Relaxed structures from a DFT study of interstitial Si at the 90° Shockley partial in Si (Fd-3m)

They can include metastable forms and reference structures, such as a clean host or a free molecule. Learned potentials proposed many of the starting structures, and made any amorphous part.

The defect in the dipole's cell (Si577), relaxed in r2SCAN:
577
Lattice="18.8602 -18.9094 0.0129 21.0645 18.9094 -0.0214 0 0 15.3992" pbc="T T T"
Si 19.646 -16.15 0.021
Si 21.833 -15.347 0.021
Si 15.068 -12.999 0.012
Si 21.741 -12.99 0.014
Si 17.291 -12.206 0.015
Si 23.925 -12.161 0.013
Si 10.549 -9.864 0.014
Si 17.261 -9.84 0.012
Si 23.901 -9.819 0.008
Si 19.486 -9.056 0.011
Si 19.516 -6.696 0.012
Si 26.129 -6.697 -0.001
Si 8.26 -5.883 0.009
Si 15.07 -5.897 0.005
Si 21.744 -5.908 0.009
Si 28.343 -5.929 0.02
Si 34.859 -3.7 0.03
Si 28.391 -3.584 0.027
Si 15.167 -3.531 0.004
Si 21.844 -3.55 0.011
Si 3.686 -2.759 0.022
Si 17.44 -2.758 0.005
Si 24.077 -2.761 0.004
Si 17.732 -0.408 0.013
Si 1.103 0.398 0.044
Si 19.968 0.395 -0.004
Si 20.255 2.744 0.007
Si 33.995 2.715 -0.004
Si 7.34 2.791 0.001
Si 13.742 2.895 0.016
Si 29.32 3.436 0.032
Si 22.504 3.542 0.006
Si 36.217 3.543 -0.001
Si 15.951 3.605 0.007
Si 29.359 5.834 0.016
Si 16.015 5.941 0.009
Si 22.616 5.9 0.004
Si 31.609 6.645 -0.005
Si 18.227 6.705 0.004
Si 24.861 6.677 0.005
Si 24.893 9.044 0.003
Si 11.644 9.065 -0.012
Si 18.251 9.05 0.007
Si 13.848 9.831 0.02
Si 20.459 9.843 0.001
Si 27.128 9.83 0.013
Si 13.826 12.166 0.047
Si 20.428 12.197 0.001
Si 27.104 12.205 0.001
Si 16.04 12.89 0.008
Si 22.636 12.991 -0.003
Si 22.545 15.349 -0.003
Si 18.125 16.123 -0.004
Si 30.61 -2.848 0.13
Si 3.362 -0.399 0.089
Si 7.63 0.428 0.072
Si 13.346 0.613 0.263
Si 31.144 -0.6 0.612
Si 11.133 0.618 1.255
Si 33.335 -0.615 1.64
Si 11.72 -3.425 1.806
Si 10.577 2.869 1.76
Si 16.317 -16.15 1.938
Si 18.52 -15.348 1.942
Si 18.422 -12.991 1.938
Si 25.026 -12.959 1.923
Si 13.896 -12.257 1.937
Si 20.629 -12.2 1.936
Si 13.892 -9.864 1.928
Si 20.597 -9.844 1.933
Si 27.188 -9.818 1.907
Si 16.132 -9.065 1.939
Si 29.406 -9.094 1.925
Si 9.431 -9.041 1.941
Si 22.806 -9.044 1.934
Si 29.401 -6.775 1.931
Si 16.165 -6.688 1.941
Si 22.834 -6.694 1.932
Si 9.436 -6.637 1.929
Si 18.412 -5.91 1.938
Si 25.05 -5.912 1.925
Si 11.688 -5.824 1.869
Si 25.14 -3.56 1.927
Si 18.513 -3.547 1.942
Si 33.752 -2.904 1.922
Si 20.763 -2.757 1.934
Si 14.057 -2.702 1.909
Si 21.02 -0.403 1.924
Si 27.597 -0.431 1.894
Si 23.279 0.392 1.885
Si 37.688 0.396 1.906
Si 23.609 2.74 1.922
Si 4.079 2.76 1.935
Si 16.964 2.754 1.937
Si 32.724 3.386 1.924
Si 19.191 3.543 1.934
Si 25.902 3.499 1.923
Si 6.229 3.609 1.906
Si 12.711 3.731 1.921
Si 32.719 5.801 1.917
Si 19.297 5.897 1.93
Si 25.984 5.873 1.924
Si 12.734 6.038 1.93
Si 14.948 6.741 1.933
Si 21.522 6.694 1.929
Si 8.343 6.769 1.862
Si 28.267 9.03 1.936
Si 14.953 9.069 1.943
Si 21.557 9.053 1.929
Si 17.16 9.827 1.939
Si 23.782 9.843 1.927
Si 17.13 12.162 1.946
Si 23.759 12.208 1.925
Si 19.314 12.983 1.925
Si 25.982 13.007 1.927
Si 19.225 15.336 1.923
Si 21.406 16.141 1.92
Si 21.07 18.498 1.92
Si 31.592 -6.004 2.011
Si 4.838 -3.536 1.951
Si 27.358 -2.789 1.954
Si 7.061 -2.706 1.957
Si 14.526 -0.373 2.009
Si 4.487 0.414 2.006
Si 16.742 0.4 1.962
Si 30.374 2.65 2.015
Si 28.248 6.631 1.956
Si 31.571 -3.677 2.076
Si 6.798 -0.339 2.11
Si 29.802 0.342 2.283
Si 11.232 -0.341 3.462
Si 34.24 0.331 3.671
Si 9.469 3.685 3.695
Si 26.09 -9.069 3.839
Si 12.776 -9.034 3.846
Si 12.792 -6.634 3.824
Si 24.075 -2.762 3.849
Si 10.66 -2.649 3.753
Si 24.286 -0.407 3.828
Si 36.557 -0.421 3.787
Si 1.092 0.401 3.843
Si 26.505 0.369 3.786
Si 33.98 2.699 3.822
Si 13.683 2.784 3.828
Si 22.518 3.539 3.849
Si 36.205 3.527 3.834
Si 22.628 5.902 3.85
Si 9.451 6.01 3.764
Si 24.874 6.684 3.847
Si 24.911 9.059 3.847
Si 27.149 12.25 3.846
Si 22.623 12.983 3.847
Si 22.525 15.34 3.845
Si 18.108 16.143 3.839
Si 19.644 -16.148 3.867
Si 21.831 -15.344 3.869
Si 15.063 -13.015 3.857
Si 21.734 -12.993 3.862
Si 17.287 -12.217 3.86
Si 23.927 -12.195 3.857
Si 10.547 -9.872 3.861
Si 17.262 -9.851 3.858
Si 23.891 -9.852 3.855
Si 19.487 -9.063 3.858
Si 19.521 -6.703 3.857
Si 26.094 -6.742 3.85
Si 28.309 -6.039 3.853
Si 15.053 -5.872 3.864
Si 21.745 -5.908 3.856
Si 8.325 -5.805 3.864
Si 28.332 -3.732 3.862
Si 21.848 -3.553 3.853
Si 34.814 -3.61 3.883
Si 15.125 -3.495 3.87
Si 8.313 -3.39 3.854
Si 3.659 -2.766 3.866
Si 17.418 -2.745 3.869
Si 3.33 -0.407 3.868
Si 17.71 -0.395 3.926
Si 13.428 0.426 3.901
Si 19.978 0.394 3.88
Si 20.267 2.744 3.857
Si 26.979 2.698 3.877
Si 7.297 2.894 3.857
Si 15.899 3.554 3.857
Si 29.353 5.821 3.91
Si 15.991 5.905 3.857
Si 31.606 6.633 3.852
Si 18.21 6.679 3.857
Si 11.643 6.775 3.851
Si 18.242 9.026 3.859
Si 11.639 9.094 3.858
Si 13.856 9.821 3.875
Si 20.447 9.834 3.853
Si 27.152 9.858 3.854
Si 13.838 12.145 3.904
Si 20.417 12.191 3.85
Si 16.019 12.955 3.862
Si 30.466 -2.865 4.015
Si 29.316 3.422 3.969
Si 7.709 0.604 4.123
Si 29.899 -0.614 4.5
Si 9.91 0.609 5.125
Si 27.693 -0.615 5.526
Si 10.446 2.854 5.628
Si 11.709 -3.436 5.739
Si 33.397 -0.434 5.715
Si 37.687 0.392 5.71
Si 8.357 6.75 5.714
Si 21.098 18.507 5.744
Si 16.297 -16.157 5.786
Si 18.506 -15.359 5.791
Si 18.413 -13 5.788
Si 25.024 -12.944 5.795
Si 13.94 -12.21 5.783
Si 20.622 -12.209 5.788
Si 20.588 -9.854 5.786
Si 13.915 -9.833 5.77
Si 27.195 -9.827 5.76
Si 9.431 -9.051 5.789
Si 16.151 -9.05 5.781
Si 22.796 -9.061 5.78
Si 29.401 -9.063 5.793
Si 16.181 -6.683 5.778
Si 22.818 -6.715 5.782
Si 29.397 -6.741 5.802
Si 9.435 -6.649 5.785
Si 31.6 -5.994 5.839
Si 18.426 -5.908 5.781
Si 25.028 -5.944 5.776
Si 11.681 -5.834 5.763
Si 4.824 -3.551 5.779
Si 25.09 -3.608 5.78
Si 18.532 -3.549 5.78
Si 27.3 -2.898 5.769
Si 20.783 -2.755 5.781
Si 33.703 -2.794 5.789
Si 7.031 -2.708 5.769
Si 14.016 -2.696 5.818
Si 21.057 -0.405 5.791
Si 4.32 0.408 5.816
Si 16.578 0.407 5.847
Si 23.295 0.4 5.775
Si 16.95 2.749 5.785
Si 23.597 2.749 5.781
Si 4.079 2.772 5.781
Si 19.186 3.533 5.779
Si 25.871 3.524 5.784
Si 32.852 3.506 5.779
Si 6.236 3.631 5.799
Si 12.658 3.587 5.755
Si 12.702 5.932 5.763
Si 19.296 5.89 5.779
Si 25.973 5.891 5.781
Si 32.782 5.88 5.772
Si 14.915 6.696 5.782
Si 21.522 6.685 5.775
Si 28.229 6.661 5.808
Si 14.936 9.036 5.795
Si 21.558 9.045 5.773
Si 28.259 9.047 5.786
Si 17.144 9.815 5.777
Si 23.782 9.832 5.773
Si 17.12 12.159 5.774
Si 23.754 12.197 5.768
Si 19.306 12.986 5.771
Si 25.974 12.994 5.768
Si 19.215 15.343 5.767
Si 21.404 16.145 5.767
Si 31.574 -3.67 5.893
Si 6.529 -0.374 5.879
Si 14.258 -0.334 5.948
Si 30.626 2.681 5.879
Si 31.203 0.371 6.158
Si 9.814 -0.373 7.309
Si 26.768 0.329 7.544
Si 10.409 -2.681 7.596
Si 24.447 -0.411 7.641
Si 34.506 0.382 7.594
Si 9.464 3.678 7.587
Si 9.442 6.001 7.641
Si 19.643 -16.15 7.716
Si 21.83 -15.348 7.718
Si 15.073 -12.996 7.714
Si 21.74 -12.991 7.712
Si 17.295 -12.203 7.715
Si 23.924 -12.161 7.711
Si 10.551 -9.869 7.716
Si 17.264 -9.838 7.712
Si 23.9 -9.82 7.708
Si 12.786 -9.054 7.697
Si 19.49 -9.053 7.711
Si 26.107 -9.037 7.685
Si 12.815 -6.669 7.674
Si 19.521 -6.693 7.712
Si 26.128 -6.698 7.701
Si 8.261 -5.883 7.708
Si 15.07 -5.898 7.704
Si 21.75 -5.903 7.709
Si 28.341 -5.931 7.723
Si 28.384 -3.588 7.731
Si 34.805 -3.629 7.694
Si 8.187 -3.509 7.697
Si 15.167 -3.532 7.703
Si 21.857 -3.545 7.711
Si 3.686 -2.757 7.717
Si 17.44 -2.758 7.704
Si 24.094 -2.755 7.707
Si 17.731 -0.408 7.712
Si 36.716 -0.415 7.672
Si 1.094 0.398 7.721
Si 19.969 0.394 7.694
Si 20.257 2.742 7.706
Si 27.023 2.689 7.669
Si 34.014 2.712 7.708
Si 7.34 2.791 7.7
Si 13.741 2.895 7.716
Si 29.332 3.428 7.746
Si 22.507 3.54 7.705
Si 36.226 3.548 7.704
Si 15.95 3.606 7.707
Si 29.363 5.826 7.72
Si 16.014 5.941 7.708
Si 22.617 5.899 7.703
Si 31.612 6.637 7.701
Si 11.645 6.745 7.683
Si 18.227 6.705 7.701
Si 24.862 6.676 7.707
Si 18.251 9.049 7.7
Si 24.894 9.043 7.703
Si 11.642 9.068 7.692
Si 13.85 9.826 7.721
Si 20.458 9.845 7.697
Si 27.128 9.831 7.71
Si 13.828 12.158 7.75
Si 20.427 12.2 7.693
Si 27.104 12.206 7.698
Si 16.021 12.942 7.691
Si 22.635 12.993 7.693
Si 22.544 15.352 7.689
Si 18.104 16.131 7.692
Si 3.357 -0.398 7.776
Si 7.629 0.428 7.768
Si 30.595 -2.846 7.855
Si 13.344 0.613 7.963
Si 31.095 -0.586 8.361
Si 11.131 0.618 8.955
Si 33.344 -0.59 9.395
Si 11.72 -3.424 9.505
Si 10.576 2.869 9.46
Si 16.327 -16.146 9.642
Si 18.528 -15.345 9.643
Si 18.426 -12.988 9.637
Si 25.025 -12.958 9.622
Si 13.903 -12.252 9.639
Si 20.633 -12.198 9.636
Si 13.896 -9.861 9.63
Si 20.6 -9.843 9.633
Si 27.187 -9.817 9.608
Si 16.135 -9.062 9.639
Si 29.402 -9.089 9.629
Si 9.431 -9.039 9.639
Si 22.808 -9.043 9.635
Si 29.397 -6.768 9.638
Si 16.167 -6.686 9.64
Si 22.837 -6.695 9.634
Si 9.436 -6.636 9.628
Si 18.414 -5.909 9.637
Si 25.051 -5.911 9.628
Si 11.688 -5.823 9.568
Si 25.147 -3.563 9.635
Si 4.837 -3.535 9.647
Si 18.516 -3.545 9.64
Si 33.742 -2.892 9.641
Si 20.767 -2.756 9.63
Si 14.057 -2.701 9.607
Si 21.034 -0.404 9.611
Si 27.602 -0.449 9.583
Si 23.301 0.388 9.558
Si 37.737 0.406 9.603
Si 23.616 2.736 9.618
Si 4.077 2.761 9.633
Si 16.964 2.755 9.636
Si 32.739 3.384 9.633
Si 19.191 3.543 9.632
Si 25.91 3.487 9.616
Si 6.227 3.609 9.604
Si 12.71 3.731 9.621
Si 32.731 5.8 9.625
Si 19.297 5.897 9.628
Si 25.988 5.865 9.62
Si 12.734 6.039 9.63
Si 14.949 6.74 9.633
Si 21.521 6.694 9.627
Si 8.342 6.77 9.562
Si 28.265 9.035 9.632
Si 14.954 9.068 9.643
Si 21.557 9.054 9.625
Si 17.158 9.835 9.624
Si 23.782 9.844 9.624
Si 17.128 12.174 9.617
Si 23.758 12.209 9.622
Si 19.317 12.981 9.619
Si 25.981 13.008 9.624
Si 19.229 15.331 9.607
Si 21.41 16.141 9.611
Si 21.101 18.5 9.616
Si 31.592 -6.015 9.709
Si 27.363 -2.793 9.664
Si 7.06 -2.706 9.655
Si 14.525 -0.373 9.708
Si 4.483 0.414 9.699
Si 16.742 0.401 9.66
Si 30.396 2.663 9.734
Si 28.247 6.64 9.651
Si 31.566 -3.694 9.784
Si 6.795 -0.339 9.805
Si 29.783 0.38 10.083
Si 11.232 -0.341 11.162
Si 34.421 0.363 11.366
Si 9.468 3.685 11.395
Si 26.1 -9.052 11.539
Si 12.778 -9.028 11.545
Si 12.794 -6.629 11.523
Si 24.069 -2.766 11.548
Si 10.659 -2.649 11.453
Si 24.268 -0.41 11.518
Si 36.683 -0.433 11.512
Si 1.11 0.404 11.545
Si 26.48 0.368 11.466
Si 33.997 2.704 11.533
Si 13.683 2.783 11.527
Si 22.519 3.538 11.543
Si 36.219 3.536 11.54
Si 22.628 5.902 11.546
Si 9.451 6.01 11.464
Si 31.61 6.645 11.548
Si 24.875 6.683 11.542
Si 18.241 9.031 11.548
Si 24.911 9.059 11.544
Si 20.419 12.188 11.546
Si 27.147 12.253 11.545
Si 16.035 12.931 11.549
Si 22.625 12.982 11.545
Si 22.526 15.339 11.54
Si 18.142 16.125 11.538
Si 19.651 -16.146 11.568
Si 21.836 -15.34 11.569
Si 15.073 -13.007 11.559
Si 21.739 -12.989 11.562
Si 17.295 -12.212 11.56
Si 23.932 -12.188 11.557
Si 10.55 -9.864 11.56
Si 17.265 -9.847 11.558
Si 23.899 -9.843 11.555
Si 19.489 -9.061 11.557
Si 19.52 -6.702 11.556
Si 26.115 -6.719 11.551
Si 28.331 -5.985 11.558
Si 15.055 -5.869 11.563
Si 21.743 -5.909 11.555
Si 8.323 -5.804 11.562
Si 28.4 -3.66 11.577
Si 21.845 -3.555 11.551
Si 34.855 -3.643 11.556
Si 15.127 -3.493 11.569
Si 8.312 -3.389 11.553
Si 3.66 -2.767 11.563
Si 17.42 -2.744 11.566
Si 31.931 -0.533 11.56
Si 3.34 -0.406 11.569
Si 17.716 -0.394 11.62
Si 13.428 0.426 11.6
Si 19.986 0.394 11.57
Si 20.268 2.745 11.554
Si 26.981 2.693 11.576
Si 7.295 2.894 11.556
Si 15.9 3.554 11.556
Si 29.355 5.845 11.602
Si 15.992 5.906 11.558
Si 18.209 6.682 11.551
Si 11.643 6.776 11.551
Si 11.64 9.096 11.557
Si 13.858 9.82 11.575
Si 20.448 9.833 11.55
Si 27.15 9.861 11.552
Si 13.843 12.144 11.601
Si 30.561 -2.71 11.725
Si 29.304 3.454 11.653
Si 7.704 0.604 11.822
Si 29.585 -0.444 12.343
Si 9.907 0.608 12.824
Si 27.472 -0.632 13.325
Si 10.445 2.852 13.327
Si 11.71 -3.434 13.438
Si 33.521 -0.598 13.361
Si 37.75 0.4 13.435
Si 8.358 6.752 13.413
Si 16.308 -16.156 13.489
Si 18.514 -15.357 13.494
Si 18.416 -12.999 13.489
Si 25.025 -12.942 13.495
Si 13.944 -12.201 13.48
Si 20.624 -12.21 13.488
Si 20.586 -9.857 13.485
Si 13.918 -9.827 13.468
Si 27.198 -9.823 13.458
Si 22.793 -9.067 13.479
Si 29.402 -9.058 13.491
Si 9.429 -9.046 13.487
Si 16.152 -9.047 13.48
Si 16.181 -6.681 13.477
Si 22.809 -6.725 13.481
Si 29.401 -6.734 13.497
Si 9.434 -6.646 13.484
Si 25.016 -5.96 13.474
Si 31.602 -5.981 13.529
Si 18.425 -5.907 13.48
Si 11.681 -5.832 13.462
Si 4.822 -3.552 13.48
Si 25.067 -3.633 13.479
Si 18.53 -3.549 13.479
Si 27.27 -2.931 13.476
Si 33.81 -2.91 13.509
Si 20.779 -2.756 13.479
Si 7.03 -2.709 13.47
Si 14.017 -2.696 13.517
Si 21.051 -0.405 13.489
Si 4.32 0.408 13.523
Si 16.583 0.407 13.545
Si 23.285 0.402 13.47
Si 16.951 2.749 13.484
Si 30.6 2.72 13.543
Si 4.081 2.773 13.483
Si 23.592 2.75 13.479
Si 19.187 3.536 13.476
Si 25.865 3.528 13.475
Si 32.841 3.522 13.469
Si 6.237 3.631 13.5
Si 12.658 3.585 13.454
Si 12.703 5.93 13.461
Si 19.295 5.894 13.476
Si 25.972 5.894 13.476
Si 32.788 5.895 13.466
Si 14.915 6.696 13.483
Si 21.523 6.685 13.473
Si 28.227 6.67 13.503
Si 14.938 9.036 13.496
Si 21.557 9.045 13.473
Si 28.257 9.053 13.485
Si 17.149 9.807 13.475
Si 23.782 9.832 13.471
Si 17.13 12.146 13.471
Si 23.753 12.197 13.468
Si 19.315 12.975 13.474
Si 25.974 12.993 13.469
Si 19.233 15.33 13.472
Si 21.416 16.142 13.47
Si 21.139 18.508 13.46
Si 31.623 -3.653 13.579
Si 6.528 -0.374 13.582
Si 14.262 -0.334 13.646
Si 31.198 0.442 13.805
Si 9.814 -0.373 15.009
Si 10.409 -2.681 15.296
Si 36.704 -0.423 15.346
Si 26.672 0.361 15.309
Si 34.486 0.382 15.275
Si 9.464 3.678 15.286
Si 9.442 6 15.34
Si 12.785 -9.053 15.395
Si 26.109 -9.037 15.385
Si 12.814 -6.667 15.374
Si 8.187 -3.51 15.398
Si 24.387 -0.412 15.364
Si 27.004 2.71 15.371
Si 11.646 6.742 15.381
